Relaxed structures: P4/mmm BaNb7O9(001) on Pm-3m MgAu(110)

5 cells of BaNb7O9(001) on 6 of MgAu(110), with [2-10] along [1-10]; the film is strained by +4.1% and −1.8% in the plane and −0.5% along its normal. The learned potential PET-MAD placed the film on the substrate, for up to three pairs of terminations. DFT then relaxed up to 6 Å on each side of the interface, with the rest of the substrate held and the rest of the film rigid, and the same atoms of each slab alone.

The interface (30 Au, 5 Ba, 30 Mg, 35 Nb and 45 O atoms), relaxed in r2SCAN+rVV10:
145
Lattice="0 9.2018 0 -9.7599 0 0 0 0 35.84" pbc="T T F"
Mg -6.507 0 6.865
Mg -3.254 0 6.865
Mg 0 0 6.865
Mg -6.507 4.601 6.865
Mg -3.254 4.601 6.865
Mg 0 4.601 6.865
Au -8.133 2.298 7.029
Au -4.88 2.298 7.029
Au -1.626 2.298 7.029
Au -8.133 6.899 7.029
Au -4.88 6.899 7.029
Au -1.626 6.899 7.029
Au -8.136 -0.001 9.221
Au -4.883 -0.001 9.221
Au -1.63 -0.001 9.221
Mg -6.508 2.301 9.224
Mg -3.255 2.301 9.224
Mg -0.002 2.301 9.224
Au -8.136 4.6 9.221
Au -4.883 4.6 9.221
Au -1.63 4.6 9.221
Mg -6.508 6.902 9.224
Mg -3.255 6.902 9.224
Mg -0.002 6.902 9.224
Mg -6.507 0 11.517
Mg -3.253 0 11.517
Mg 0 0 11.517
Au -8.133 2.3 11.517
Au -4.88 2.3 11.517
Au -1.627 2.3 11.517
Mg -6.507 4.601 11.517
Mg -3.253 4.601 11.517
Mg 0 4.601 11.517
Au -8.133 6.901 11.517
Au -4.88 6.901 11.517
Au -1.627 6.901 11.517
Mg -3.218 2.324 13.732
Mg -0.06 2.38 13.744
Mg -6.49 6.96 13.703
Au -8.287 0.093 13.845
Au -4.933 4.557 13.833
Mg -9.708 6.893 13.816
Mg -3.263 6.859 13.81
Au -4.699 9.154 13.833
Mg -6.511 2.272 13.868
Au -8.083 4.615 13.924
Au -1.614 9.168 13.938
Au -1.648 4.652 13.973
Mg -6.462 0.02 15.852
Au -4.618 2.038 15.96
Au -1.707 2.171 16.009
Au -8.486 2.366 16.019
Au -4.941 6.546 15.976
Au -7.872 6.857 15.97
Au -1.606 7.019 15.991
Mg -0.049 4.838 16.34
Mg -3.278 4.411 16.404
Mg -6.56 4.265 16.473
Mg -9.576 9.074 16.555
Mg -3.82 8.219 17.811
O -6.778 4.463 18.621
O -0.021 5.351 18.627
O -8.901 8.293 18.649
O -4.76 0.672 18.714
Nb -2.83 1.852 18.721
O -3.766 3.701 18.655
O -2.072 9.06 18.706
O -7.74 1.715 18.781
O -0.897 2.627 18.789
Nb -8.736 3.478 18.777
Nb -4.91 5.459 18.794
O -3.017 6.485 18.776
Nb -0.978 7.198 18.751
O -5.74 7.34 18.78
Nb -6.905 9.074 18.773
Nb -4.85 0.836 20.733
Nb -3.867 3.575 20.736
Nb -6.805 4.497 20.707
Nb -9.755 5.414 20.72
Nb -8.787 8.174 20.723
Nb -7.785 1.721 20.81
Nb -0.971 2.645 20.791
O -5.825 2.665 20.829
O -7.806 6.328 20.82
Nb -2.897 6.347 20.801
Nb -5.865 7.263 20.814
Nb -1.946 9.112 20.77
O -9.747 0.808 20.875
O -1.932 4.503 20.857
O -3.893 8.187 20.875
O -4.863 0.817 22.89
O -7.786 1.744 22.909
Nb -2.924 1.736 22.892
O -0.961 2.659 22.911
Nb -8.757 3.59 22.89
O -3.889 3.582 22.875
O -6.816 4.498 22.865
O -9.739 5.42 22.868
Nb -4.875 5.414 22.89
O -2.916 6.342 22.908
O -5.845 7.259 22.911
Nb -0.954 7.257 22.887
O -8.771 8.178 22.874
Nb -6.815 9.102 22.888
O -1.94 9.098 22.895
O -9.748 0.825 24.94
O -5.844 2.666 24.94
O -1.94 4.506 24.94
O -7.795 6.346 24.94
O -3.892 8.187 24.94
Nb -4.867 0.824 25.012
Nb -7.787 1.734 25.007
Nb -0.963 2.665 25.012
Nb -3.883 3.575 25.007
Nb -6.818 4.505 25.012
Nb -9.739 5.415 25.007
Nb -2.914 6.345 25.012
Nb -5.835 7.255 25.007
Nb -8.77 8.186 25.012
Nb -1.931 9.095 25.007
Nb -2.914 1.746 26.992
Nb -8.77 3.586 26.992
Nb -4.866 5.427 26.992
Nb -0.962 7.267 26.992
Nb -6.818 9.107 26.992
O -4.868 0.824 27.105
O -7.793 1.745 27.107
O -0.964 2.664 27.105
O -3.889 3.586 27.107
O -6.82 4.504 27.105
O -9.745 5.426 27.107
O -2.916 6.345 27.105
O -5.841 7.266 27.107
O -8.772 8.185 27.105
O -1.937 9.107 27.107
Ba -9.739 0.825 28.899
Ba -5.835 2.665 28.899
Ba -1.931 4.505 28.899
Ba -7.787 6.346 28.899
Ba -3.883 8.186 28.899
O -2.928 1.746 29.026
O -8.784 3.587 29.026
O -4.88 5.427 29.026
O -0.976 7.267 29.026
O -6.832 9.108 29.026

The strained slab of P4/mmm BaNb7O9(001) alone (5 Ba, 35 Nb and 45 O atoms), relaxed in r2SCAN+rVV10:
85
Lattice="0 9.2018 0 -9.7599 0 0 0 0 24" pbc="T T F"
O -4.843 0.823 6.881
O -7.77 1.744 6.875
O -0.938 2.663 6.881
O -3.866 3.583 6.874
O -6.795 4.503 6.88
O -9.721 5.424 6.874
O -2.891 6.344 6.88
O -5.818 7.264 6.874
O -8.747 8.183 6.88
O -1.914 9.105 6.874
Nb -2.887 1.744 6.982
Nb -8.744 3.584 6.984
Nb -4.841 5.423 6.983
Nb -0.938 7.263 6.982
Nb -6.793 9.104 6.982
Nb -4.841 0.822 8.881
Nb -7.77 1.742 8.902
Nb -0.939 2.662 8.882
Nb -3.868 3.584 8.902
Nb -6.79 4.504 8.882
Nb -9.725 5.426 8.902
Nb -2.886 6.345 8.881
Nb -5.822 7.266 8.901
Nb -8.743 8.184 8.881
Nb -1.915 9.105 8.902
O -9.722 0.822 9.019
O -5.818 2.662 9.019
O -1.914 4.503 9.019
O -7.77 6.343 9.019
O -3.866 8.184 9.019
O -4.842 0.824 11.048
O -7.771 1.744 11.046
O -0.938 2.665 11.048
O -3.867 3.584 11.047
O -6.794 4.505 11.049
O -9.722 5.424 11.046
O -2.891 6.345 11.048
O -5.819 7.265 11.046
O -8.746 8.185 11.048
O -1.915 9.105 11.046
Nb -2.89 1.744 11.062
Nb -8.746 3.584 11.063
Nb -4.843 5.424 11.062
Nb -0.939 7.264 11.061
Nb -6.795 9.105 11.06
O -9.725 0.829 13.088
O -5.821 2.67 13.088
O -1.917 4.51 13.088
O -7.773 6.35 13.088
O -3.869 8.191 13.088
Nb -4.844 0.829 13.16
Nb -7.765 1.738 13.156
Nb -0.94 2.669 13.16
Nb -3.861 3.579 13.156
Nb -6.796 4.509 13.16
Nb -9.717 5.419 13.156
Nb -2.892 6.35 13.16
Nb -5.813 7.26 13.156
Nb -8.748 8.19 13.16
Nb -1.909 9.1 13.156
Nb -2.891 1.75 15.141
Nb -8.748 3.59 15.141
Nb -4.843 5.431 15.141
Nb -0.94 7.271 15.141
Nb -6.795 9.111 15.141
O -4.846 0.828 15.253
O -7.771 1.75 15.256
O -0.942 2.668 15.253
O -3.867 3.59 15.256
O -6.798 4.509 15.253
O -9.723 5.43 15.256
O -2.894 6.349 15.253
O -5.819 7.271 15.256
O -8.75 8.189 15.253
O -1.915 9.111 15.256
Ba -9.717 0.829 17.047
Ba -5.813 2.669 17.047
Ba -1.909 4.51 17.047
Ba -7.765 6.35 17.047
Ba -3.861 8.19 17.047
O -2.906 1.751 17.174
O -8.762 3.591 17.174
O -4.858 5.431 17.174
O -0.954 7.272 17.174
O -6.81 9.112 17.174

The interface (30 Au, 5 Ba, 30 Mg, 35 Nb and 45 O atoms), relaxed in r2SCAN+rVV10:
145
Lattice="0 9.2018 0 -9.7599 0 0 0 0 35.84" pbc="T T F"
Mg -6.507 0 6.513
Mg -3.254 0 6.513
Mg 0 0 6.513
Mg -6.507 4.601 6.513
Mg -3.254 4.601 6.513
Mg 0 4.601 6.513
Au -8.133 2.298 6.676
Au -4.88 2.298 6.676
Au -1.626 2.298 6.676
Au -8.133 6.899 6.676
Au -4.88 6.899 6.676
Au -1.626 6.899 6.676
Au -8.136 -0.001 8.869
Au -4.883 -0.001 8.869
Au -1.63 -0.001 8.869
Mg -6.508 2.301 8.872
Mg -3.255 2.301 8.872
Mg -0.002 2.301 8.872
Au -8.136 4.6 8.869
Au -4.883 4.6 8.869
Au -1.63 4.6 8.869
Mg -6.508 6.902 8.872
Mg -3.255 6.902 8.872
Mg -0.002 6.902 8.872
Mg -6.507 0 11.164
Mg -3.253 0 11.164
Mg 0 0 11.164
Au -8.133 2.3 11.164
Au -4.88 2.3 11.164
Au -1.627 2.3 11.164
Mg -6.507 4.601 11.164
Mg -3.253 4.601 11.164
Mg 0 4.601 11.164
Au -8.133 6.901 11.164
Au -4.88 6.901 11.164
Au -1.627 6.901 11.164
Au -8.149 0.033 13.44
Au -1.616 0.024 13.447
Mg -6.458 2.316 13.449
Au -1.613 4.607 13.41
Au -4.867 9.197 13.433
Mg -3.284 2.335 13.491
Mg -0.004 2.326 13.516
Au -8.06 4.587 13.491
Au -4.962 4.666 13.467
Mg -9.742 6.899 13.489
Mg -6.548 6.921 13.468
Mg -3.23 6.917 13.496
Mg -3.254 4.738 15.608
Mg -6.508 0.038 15.671
Mg -9.694 0.129 15.733
Au -7.929 2.441 15.732
Mg -0.014 4.503 15.673
Au -5.004 6.894 15.731
Mg -3.303 9.16 15.71
Au -1.839 2.29 15.839
Au -4.943 2.458 15.826
Au -8.111 6.855 15.793
Au -1.425 6.967 15.837
Mg -6.481 4.74 16.856
O -6.49 4.799 18.872
Ba -7.537 2.038 19.038
Ba -3.435 3.82 19.035
Ba -9.475 5.874 19.028
Ba -5.39 7.593 19.038
Ba -1.613 0.241 19.079
O -4.424 1.054 19.09
O -0.652 3.036 19.104
O -2.56 6.681 19.108
O -8.531 8.603 19.082
O -6.477 0.235 20.978
Nb -4.524 1.146 21.042
O -9.412 1.17 21.012
O -2.567 2.079 21
O -5.495 2.988 20.962
O -8.426 3.923 20.966
Nb -6.479 4.829 21.007
O -1.598 4.84 21.01
O -4.526 5.747 20.965
O -7.453 6.681 20.956
O -0.624 7.599 21.001
Nb -8.43 8.529 21.041
O -3.541 8.506 21.02
Nb -0.609 3.015 21.053
Nb -2.575 6.668 21.058
Nb -6.477 0.234 23.07
O -1.596 0.239 23.121
Nb -9.395 1.153 23.094
O -7.447 2.08 23.114
Nb -2.58 2.077 23.076
Nb -5.506 3.009 23.064
Nb -8.407 3.926 23.055
O -3.553 3.919 23.116
Nb -1.592 4.84 23.098
Nb -4.546 5.748 23.053
O -9.399 5.76 23.116
Nb -7.441 6.659 23.06
O -5.503 7.595 23.113
Nb -0.623 7.6 23.078
Nb -3.55 8.521 23.096
Nb -4.518 1.161 25.149
Nb -0.614 3.001 25.149
Nb -6.47 4.841 25.149
Nb -2.566 6.682 25.149
Nb -8.422 8.522 25.149
O -6.472 0.237 25.18
O -9.411 1.157 25.189
O -2.568 2.078 25.18
O -5.507 2.998 25.189
O -8.424 3.918 25.18
O -1.603 4.838 25.189
O -4.52 5.758 25.18
O -7.459 6.678 25.189
O -0.616 7.599 25.18
O -3.555 8.519 25.189
O -1.594 0.242 27.22
O -7.45 2.082 27.22
O -3.546 3.923 27.22
O -9.402 5.763 27.22
O -5.498 7.603 27.22
Nb -6.493 0.234 27.374
Nb -9.389 1.148 27.359
Nb -2.589 2.074 27.374
Nb -5.485 2.988 27.359
Nb -8.445 3.915 27.374
Nb -1.581 4.829 27.359
Nb -4.541 5.755 27.374
Nb -7.437 6.669 27.359
Nb -0.637 7.595 27.374
Nb -3.533 8.509 27.359
Nb -4.514 1.167 29.263
Nb -0.61 3.008 29.263
Nb -6.466 4.848 29.263
Nb -2.562 6.688 29.263
Nb -8.418 8.529 29.263
O -6.482 0.236 29.378
O -9.403 1.156 29.397
O -2.578 2.077 29.378
O -5.5 2.997 29.397
O -8.434 3.917 29.378
O -1.596 4.837 29.397
O -4.53 5.758 29.378
O -7.451 6.678 29.397
O -0.626 7.598 29.378
O -3.547 8.518 29.397

The strained slab of P4/mmm BaNb7O9(001) alone (5 Ba, 35 Nb and 45 O atoms), relaxed in r2SCAN+rVV10:
85
Lattice="0 9.2018 0 -9.7599 0 0 0 0 24" pbc="T T F"
O -4.516 1.187 6.806
O -0.609 3.026 6.806
O -6.463 4.867 6.806
O -2.561 6.707 6.806
O -8.418 8.549 6.806
Ba -1.587 0.266 6.964
Ba -7.444 2.105 6.964
Ba -3.544 3.946 6.964
Ba -9.398 5.785 6.964
Ba -5.493 7.627 6.964
O -6.468 0.266 8.756
O -9.396 1.185 8.765
Nb -4.516 1.186 8.836
O -2.564 2.107 8.756
O -5.492 3.026 8.766
Nb -0.611 3.026 8.836
O -8.419 3.947 8.756
Nb -6.467 4.867 8.836
O -1.588 4.866 8.765
O -4.515 5.787 8.757
O -7.444 6.707 8.765
Nb -2.563 6.707 8.836
O -0.612 7.628 8.756
Nb -8.42 8.547 8.836
O -3.54 8.547 8.765
Nb -6.471 0.265 10.856
O -1.588 0.266 10.895
Nb -9.395 1.187 10.867
O -7.444 2.107 10.895
Nb -2.567 2.105 10.856
Nb -5.49 3.027 10.867
Nb -8.423 3.946 10.856
O -3.54 3.947 10.895
Nb -1.586 4.867 10.867
O -9.396 5.787 10.895
Nb -4.52 5.786 10.856
Nb -7.443 6.708 10.867
O -5.492 7.628 10.895
Nb -0.615 7.626 10.856
Nb -3.539 8.549 10.866
Nb -4.511 1.189 12.929
Nb -0.607 3.029 12.929
Nb -6.463 4.869 12.929
Nb -2.559 6.71 12.929
Nb -8.415 8.55 12.929
O -6.465 0.265 12.96
O -9.404 1.185 12.968
O -2.561 2.106 12.96
O -5.5 3.026 12.968
O -8.417 3.946 12.96
O -1.596 4.866 12.968
O -4.513 5.786 12.96
O -7.452 6.706 12.968
O -0.609 7.627 12.96
O -3.548 8.547 12.968
O -1.587 0.27 14.999
O -7.443 2.11 14.999
O -3.539 3.951 14.999
O -9.395 5.791 14.999
O -5.491 7.631 14.999
Nb -9.382 1.176 15.138
Nb -5.478 3.016 15.138
Nb -1.574 4.857 15.138
Nb -7.43 6.697 15.138
Nb -3.526 8.537 15.138
Nb -6.486 0.262 15.154
Nb -2.582 2.102 15.154
Nb -8.438 3.943 15.154
Nb -4.534 5.783 15.154
Nb -0.63 7.623 15.154
Nb -4.506 1.195 17.043
Nb -0.603 3.036 17.043
Nb -6.458 4.876 17.043
Nb -2.554 6.716 17.043
Nb -8.411 8.557 17.043
O -6.475 0.265 17.157
O -9.396 1.184 17.176
O -2.571 2.105 17.157
O -5.492 3.025 17.176
O -8.427 3.945 17.157
O -1.588 4.865 17.176
O -4.523 5.786 17.157
O -7.444 6.706 17.176
O -0.619 7.626 17.157
O -3.54 8.546 17.176
